Relaxed point defects in SnO2 (Pbcn)

Each is one defect in a periodic cell, named by the atoms that it adds and removes. Nearby atoms may have rearranged, and its site needn't be the most stable one. Unless it was free, the lattice is the bulk crystal's, which may come from another functional.

N in place of one O atom (NO63Sn32, charge +3), loosely relaxed in HSE06:
96
Lattice="9.4406 -5.7273 0 9.4406 5.7273 0 0 -5.7273 10.4534" pbc="T T T"
O 17.729 -0.742 0.327
O 8.212 -3.515 0.421
O 3.631 -0.616 0.388
O 8.367 -0.609 0.396
O 13.108 -0.545 0.362
O 8.094 2.232 0.398
O 12.888 2.261 0.389
O 12.71 -3.504 0.564
Sn 9.27 -4.995 1.221
Sn 11.813 -1.737 1.209
Sn 16.423 -1.968 1.283
Sn 2.358 -1.907 1.283
Sn 7.129 -1.922 1.282
Sn 4.726 0.935 1.251
Sn 9.427 1.002 1.252
Sn 14.184 1.003 1.29
O 5.873 -0.617 2.15
O 10.498 -0.576 2.147
O 10.538 -6.262 2.232
O 6.029 -3.462 2.207
O 15.192 -0.632 2.184
O 5.889 2.261 2.221
O 10.691 2.293 2.184
O 3.699 0.445 2.932
O 8.335 -5.139 2.994
O 3.453 -2.265 3
O 8.249 -2.279 2.99
O 17.546 -2.255 2.984
O 12.71 -2.116 3.036
O 13.081 0.635 3.006
O 8.315 0.667 2.968
N 11.482 -2.783 3.477
Sn 4.835 -1.053 3.831
Sn 9.351 -6.744 3.932
Sn 7.119 -3.809 3.915
Sn 9.368 -0.837 3.855
Sn 7.035 1.928 3.912
Sn 11.797 1.933 3.9
Sn 14.199 -0.861 3.954
Sn 12.088 -4.57 4.365
O 10.876 -2.101 4.558
O 10.335 -5.154 4.843
O 5.81 -5.061 4.832
O 6.04 -2.262 4.81
O 1.27 -2.226 4.798
O 15.401 -2.238 4.81
O 5.77 0.598 4.785
O 10.498 0.657 4.782
O 12.953 -6.212 5.494
O 8.285 -6.345 5.638
O 8.214 -3.46 5.613
O 17.579 -3.475 5.616
O 3.45 -3.424 5.632
O 8.361 -0.617 5.61
O 13.062 -0.582 5.631
O 13.001 -3.467 5.725
Sn 11.764 -7.659 6.545
Sn 7.059 -7.642 6.544
Sn 7.124 -1.939 6.521
Sn 11.863 -1.911 6.544
Sn 9.432 0.965 6.512
Sn 4.695 -4.75 6.559
Sn 9.358 -4.799 6.59
Sn 14.281 -4.793 6.581
O 10.754 -3.501 7.337
O 10.519 -0.653 7.35
O 5.771 -6.347 7.419
O 10.503 -6.348 7.428
O 1.266 -3.496 7.442
O 6.004 -3.478 7.404
O 15.472 -3.475 7.449
O 5.795 -0.674 7.38
O 8.181 -7.992 8.244
O 13.101 -5.125 8.217
O 17.803 -5.145 8.23
O 8.168 -2.291 8.231
O 12.844 -7.959 8.275
O 3.617 -5.1 8.279
O 8.32 -5.133 8.277
O 12.892 -2.257 8.257
Sn 4.732 -6.7 9.145
Sn 9.425 -6.689 9.147
Sn 14.174 -6.667 9.119
Sn 7.045 -3.82 9.128
Sn 11.816 -3.827 9.119
Sn 16.558 -3.818 9.143
Sn 9.457 -1.001 9.069
Sn 2.332 -3.823 9.177
O 6.03 -7.992 10.038
O 5.781 -5.113 10.015
O 10.538 -5.118 10.013
O 15.281 -5.119 10.03
O 5.91 -2.295 10.027
O 10.706 -2.268 10.018
O 10.667 -8.002 10.094
O 1.046 -5.149 10.055

N in place of one O atom (NO63Sn32, charge +2, atomic moments summing to 0.7 μB), loosely relaxed in HSE06:
96
Lattice="9.4406 -5.7273 0 9.4406 5.7273 0 0 -5.7273 10.4534" pbc="T T T"
O 8.071 -3.482 0.358
O 17.731 -0.673 0.373
O 3.617 -0.594 0.433
O 13.108 -0.568 0.388
O 8.127 2.223 0.416
O 12.883 2.256 0.44
O 12.717 -3.502 0.543
O 8.36 -0.649 0.456
Sn 9.279 -4.86 1.25
Sn 6.986 -1.908 1.164
Sn 16.477 -1.955 1.32
Sn 2.33 -1.89 1.304
Sn 11.829 -1.771 1.271
Sn 4.687 0.962 1.318
Sn 9.43 0.98 1.317
Sn 14.189 0.975 1.306
O 10.497 -6.285 2.191
O 6.107 -3.446 2.231
O 5.827 -0.625 2.192
O 15.212 -0.624 2.207
O 10.618 -0.5 2.225
O 5.966 2.232 2.224
O 10.699 2.292 2.222
N 10.035 -3.224 2.394
O 8.947 -2.542 2.859
O 8.244 -5.212 3.021
O 13.036 -5.082 3.037
O 17.61 -2.289 3.014
O 3.468 -2.218 3.005
O 12.799 -2.244 3.012
O 8.363 0.542 3.041
O 13.112 0.655 3.033
Sn 9.435 -6.692 3.916
Sn 14.125 -0.96 3.933
Sn 4.734 -0.943 3.917
Sn 7.093 1.9 3.93
Sn 11.838 1.979 3.915
Sn 7.039 -3.959 3.987
Sn 11.835 -3.781 4.016
Sn 9.612 -0.827 3.988
O 6.155 -2.212 4.688
O 10.497 -5.063 4.779
O 1.302 -2.204 4.819
O 15.427 -2.245 4.796
O 5.806 0.606 4.8
O 5.758 -5.153 4.861
O 10.775 -2.206 4.876
O 10.582 0.709 4.869
O 8.349 -6.323 5.629
O 13.094 -6.349 5.636
O 8.19 -3.485 5.595
O 17.606 -3.464 5.64
O 3.478 -3.434 5.642
O 8.406 -0.612 5.617
O 12.917 -3.459 5.679
O 13.053 -0.607 5.654
Sn 7.056 -7.615 6.519
Sn 9.45 -4.779 6.543
Sn 14.172 -4.793 6.529
Sn 7.114 -1.914 6.501
Sn 11.81 -7.631 6.558
Sn 4.675 -4.773 6.568
Sn 11.815 -1.9 6.599
Sn 9.435 0.988 6.567
O 5.771 -6.33 7.438
O 10.522 -6.335 7.436
O 6 -3.473 7.388
O 10.721 -3.483 7.443
O 15.426 -3.472 7.388
O 5.823 -0.629 7.4
O 10.523 -0.593 7.442
O 1.265 -3.447 7.456
O 8.136 -7.955 8.246
O 13.09 -5.109 8.25
O 17.778 -5.123 8.241
O 8.155 -2.26 8.235
O 12.861 -7.962 8.304
O 3.595 -5.074 8.288
O 8.342 -5.108 8.255
O 12.871 -2.243 8.293
Sn 9.417 -6.664 9.145
Sn 14.186 -6.664 9.124
Sn 4.672 -6.638 9.148
Sn 7.056 -3.807 9.132
Sn 16.488 -3.819 9.079
Sn 9.431 -0.972 9.125
Sn 2.304 -3.789 9.19
Sn 11.804 -3.827 9.168
O 5.917 -7.986 9.979
O 15.25 -5.103 10.036
O 5.95 -2.275 10.049
O 10.7 -2.255 10.047
O 10.668 -7.956 10.109
O 1.021 -5.107 10.053
O 5.773 -5.096 10.054
O 10.513 -5.12 10.062

N in place of one O atom (NO63Sn32, charge +1), loosely relaxed in HSE06:
96
Lattice="9.4406 -5.7273 0 9.4406 5.7273 0 0 -5.7273 10.4534" pbc="T T T"
O 8.104 -3.495 0.355
O 3.634 -0.605 0.431
O 8.372 -0.638 0.446
O 13.068 -0.613 0.419
O 17.767 -0.639 0.406
O 8.137 2.243 0.414
O 12.885 2.249 0.44
O 12.727 -3.514 0.519
Sn 7.055 -1.931 1.206
Sn 9.364 -4.807 1.285
Sn 2.345 -1.892 1.311
Sn 16.496 -1.928 1.319
Sn 11.719 -1.84 1.301
Sn 4.691 0.965 1.32
Sn 9.432 0.991 1.317
Sn 14.171 0.951 1.314
O 6.12 -3.464 2.232
O 1.083 -0.569 2.207
O 5.845 -0.636 2.191
O 15.225 -0.618 2.213
O 10.62 -0.436 2.236
O 5.977 2.24 2.213
O 10.698 2.307 2.223
N 10.232 -3.209 2.342
O 8.947 -2.533 2.847
O 8.28 -5.207 3.022
O 13.042 -5.081 3.033
O 17.61 -2.282 3.021
O 3.474 -2.227 3.011
O 12.81 -2.235 3.017
O 8.343 0.555 3.035
O 13.12 0.659 3.047
Sn 9.439 -6.694 3.925
Sn 11.73 -3.773 3.941
Sn 14.123 -0.97 3.927
Sn 4.737 -0.938 3.908
Sn 7.083 1.902 3.927
Sn 11.829 1.962 3.914
Sn 7.083 -3.942 3.979
Sn 9.575 -0.854 3.959
O 6.161 -2.209 4.689
O 5.778 -5.146 4.847
O 10.502 -5.109 4.824
O 15.422 -2.252 4.802
O 1.296 -2.225 4.819
O 5.803 0.607 4.807
O 10.746 -2.191 4.893
O 10.565 0.69 4.852
O 13.101 -6.37 5.635
O 8.34 -6.336 5.637
O 3.476 -3.451 5.637
O 8.186 -3.486 5.624
O 12.867 -3.487 5.643
O 17.599 -3.476 5.641
O 8.389 -0.615 5.615
O 13.067 -0.617 5.657
Sn 7.056 -7.63 6.522
Sn 11.807 -7.64 6.547
Sn 9.448 -4.784 6.549
Sn 14.142 -4.788 6.52
Sn 7.099 -1.904 6.514
Sn 4.691 -4.78 6.555
Sn 11.815 -1.916 6.585
Sn 9.436 0.967 6.555
O 5.781 -6.336 7.438
O 10.519 -6.343 7.429
O 1.273 -3.467 7.434
O 6 -3.473 7.393
O 15.413 -3.48 7.397
O 5.803 -0.623 7.414
O 10.524 -0.603 7.446
O 10.713 -3.481 7.453
O 8.133 -7.961 8.245
O 17.777 -5.12 8.242
O 8.153 -2.245 8.247
O 12.879 -7.978 8.275
O 3.612 -5.089 8.278
O 8.336 -5.103 8.257
O 13.071 -5.111 8.253
O 12.882 -2.248 8.287
Sn 9.415 -6.661 9.135
Sn 14.151 -6.667 9.146
Sn 7.056 -3.795 9.137
Sn 16.486 -3.822 9.094
Sn 9.433 -0.955 9.143
Sn 4.694 -6.649 9.154
Sn 2.323 -3.795 9.168
Sn 11.799 -3.82 9.17
O 5.951 -7.979 10.005
O 10.69 -7.941 10.021
O 1.047 -5.104 10.047
O 15.231 -5.105 10.042
O 5.776 -5.086 10.05
O 10.501 -5.101 10.051
O 5.963 -2.255 10.051
O 10.71 -2.244 10.052

N in place of one O atom (NO63Sn32, atomic moments summing to 0.7 μB), loosely relaxed in HSE06:
96
Lattice="9.4406 -5.7273 0 9.4406 5.7273 0 0 -5.7273 10.4534" pbc="T T T"
O 8.143 -3.492 0.393
O 12.848 -3.511 0.444
O 3.638 -0.625 0.417
O 8.363 -0.625 0.415
O 13.085 -0.61 0.408
O 17.779 -0.638 0.394
O 8.156 2.241 0.411
O 12.885 2.243 0.412
Sn 9.394 -4.816 1.282
Sn 2.357 -1.922 1.304
Sn 7.087 -1.924 1.302
Sn 11.81 -1.879 1.304
Sn 16.51 -1.927 1.309
Sn 4.724 0.938 1.308
Sn 9.436 0.951 1.307
Sn 14.169 0.953 1.305
O 6.009 -3.481 2.202
N 10.717 -3.492 2.175
O 1.069 -0.638 2.19
O 5.814 -0.627 2.2
O 10.529 -0.591 2.211
O 15.247 -0.614 2.195
O 5.996 2.237 2.201
O 10.717 2.245 2.2
O 8.336 -5.138 3.028
O 13.089 -5.116 3.03
O 8.227 -2.283 3.001
O 17.603 -2.253 3.025
O 3.445 -2.247 3.025
O 12.905 -2.229 3.035
O 8.347 0.615 3.027
O 13.085 0.627 3.024
Sn 9.442 -6.68 3.921
Sn 7.091 -3.818 3.921
Sn 11.819 -3.813 3.941
Sn 4.724 -0.953 3.918
Sn 9.438 -0.933 3.927
Sn 14.168 -0.938 3.922
Sn 7.078 1.918 3.924
Sn 11.803 1.918 3.918
O 5.804 -5.104 4.818
O 10.529 -5.12 4.826
O 1.279 -2.247 4.814
O 6.022 -2.237 4.796
O 10.717 -2.236 4.816
O 15.44 -2.241 4.814
O 5.804 0.617 4.813
O 10.522 0.627 4.816
O 13.085 -6.354 5.641
O 8.356 -6.345 5.64
O 3.45 -3.478 5.637
O 8.17 -3.484 5.639
O 17.603 -3.479 5.641
O 8.353 -0.614 5.64
O 13.077 -0.614 5.643
O 12.888 -3.481 5.65
Sn 7.077 -7.638 6.531
Sn 11.802 -7.646 6.535
Sn 4.715 -4.78 6.537
Sn 9.444 -4.783 6.534
Sn 14.162 -4.786 6.531
Sn 7.083 -1.919 6.53
Sn 11.801 -1.914 6.534
Sn 9.439 0.953 6.535
O 5.799 -6.344 7.428
O 10.526 -6.345 7.425
O 1.28 -3.483 7.425
O 5.999 -3.483 7.42
O 10.717 -3.48 7.426
O 15.433 -3.48 7.418
O 5.806 -0.621 7.423
O 10.519 -0.619 7.418
O 8.158 -7.969 8.249
O 17.792 -5.111 8.247
O 12.892 -7.979 8.253
O 3.635 -5.105 8.261
O 8.357 -5.108 8.253
O 13.078 -5.111 8.25
O 8.158 -2.248 8.252
O 12.88 -2.243 8.255
Sn 4.716 -6.674 9.147
Sn 9.439 -6.672 9.142
Sn 14.163 -6.675 9.141
Sn 7.075 -3.813 9.143
Sn 11.801 -3.813 9.145
Sn 16.511 -3.81 9.133
Sn 9.44 -0.955 9.134
Sn 2.352 -3.808 9.153
O 5.992 -7.971 10.038
O 10.734 -7.948 10.016
O 1.071 -5.12 10.022
O 5.802 -5.11 10.039
O 10.521 -5.105 10.041
O 15.241 -5.109 10.033
O 5.983 -2.256 10.042
O 10.714 -2.25 10.036

N in place of one O atom (NO63Sn32, charge -1), relaxed in HSE06:
96
Lattice="9.4406 -5.7273 0 9.4406 5.7273 0 0 -5.7273 10.4534" pbc="T T T"
O 8.135 -3.492 0.396
O 12.933 -3.478 0.364
O 3.638 -0.621 0.41
O 8.364 -0.627 0.417
O 13.059 -0.64 0.423
O 17.815 -0.595 0.427
O 12.878 2.237 0.416
O 8.175 2.256 0.408
Sn 9.488 -4.728 1.33
Sn 11.771 -1.96 1.329
Sn 2.359 -1.914 1.309
Sn 7.075 -1.93 1.294
Sn 16.538 -1.901 1.309
Sn 14.149 0.929 1.307
Sn 4.72 0.952 1.307
Sn 9.441 0.953 1.309
O 5.984 -3.491 2.193
N 10.661 -3.397 2.237
O 1.08 -0.644 2.205
O 5.804 -0.626 2.182
O 15.252 -0.616 2.197
O 10.555 -0.543 2.207
O 6.021 2.239 2.186
O 10.717 2.257 2.197
O 8.328 -5.135 3.034
O 13.112 -5.117 3.034
O 17.607 -2.251 3.032
O 3.445 -2.248 3.027
O 8.1 -2.212 3.046
O 12.938 -2.232 3.041
O 8.36 0.618 3.027
O 13.095 0.632 3.041
Sn 9.439 -6.667 3.92
Sn 7.08 -3.814 3.913
Sn 11.763 -3.806 3.875
Sn 4.729 -0.951 3.911
Sn 9.463 -0.977 3.889
Sn 14.171 -0.947 3.926
Sn 7.085 1.908 3.917
Sn 11.795 1.912 3.913
O 5.811 -5.114 4.819
O 10.531 -5.138 4.844
O 1.269 -2.255 4.809
O 5.978 -2.263 4.825
O 15.447 -2.253 4.816
O 5.816 0.607 4.819
O 10.526 0.613 4.805
O 10.711 -2.229 4.857
O 8.354 -6.357 5.649
O 13.083 -6.363 5.637
O 3.438 -3.491 5.636
O 8.158 -3.49 5.642
O 12.864 -3.502 5.625
O 17.604 -3.495 5.643
O 8.363 -0.631 5.623
O 13.089 -0.623 5.652
Sn 7.08 -7.655 6.533
Sn 11.792 -7.649 6.522
Sn 4.723 -4.778 6.53
Sn 9.442 -4.784 6.532
Sn 14.145 -4.789 6.523
Sn 7.083 -1.913 6.527
Sn 11.806 -1.924 6.534
Sn 9.443 0.926 6.52
O 10.519 -6.353 7.424
O 5.805 -6.349 7.425
O 1.277 -3.494 7.41
O 6.002 -3.484 7.427
O 10.716 -3.487 7.435
O 15.429 -3.493 7.42
O 5.795 -0.623 7.427
O 10.525 -0.624 7.431
O 12.894 -7.983 8.228
O 3.642 -5.11 8.247
O 17.789 -5.114 8.241
O 8.152 -7.974 8.255
O 8.354 -5.108 8.254
O 13.069 -5.114 8.253
O 8.167 -2.239 8.253
O 12.887 -2.249 8.254
Sn 4.72 -6.668 9.144
Sn 9.438 -6.676 9.144
Sn 2.359 -3.809 9.138
Sn 7.084 -3.802 9.148
Sn 11.797 -3.811 9.15
Sn 16.511 -3.821 9.142
Sn 14.144 -6.685 9.152
Sn 9.441 -0.934 9.157
O 5.983 -7.974 10.029
O 10.736 -7.955 9.987
O 1.088 -5.109 10.015
O 5.815 -5.111 10.037
O 10.509 -5.097 10.031
O 15.226 -5.114 10.033
O 6.015 -2.23 10.037
O 10.722 -2.24 10.038
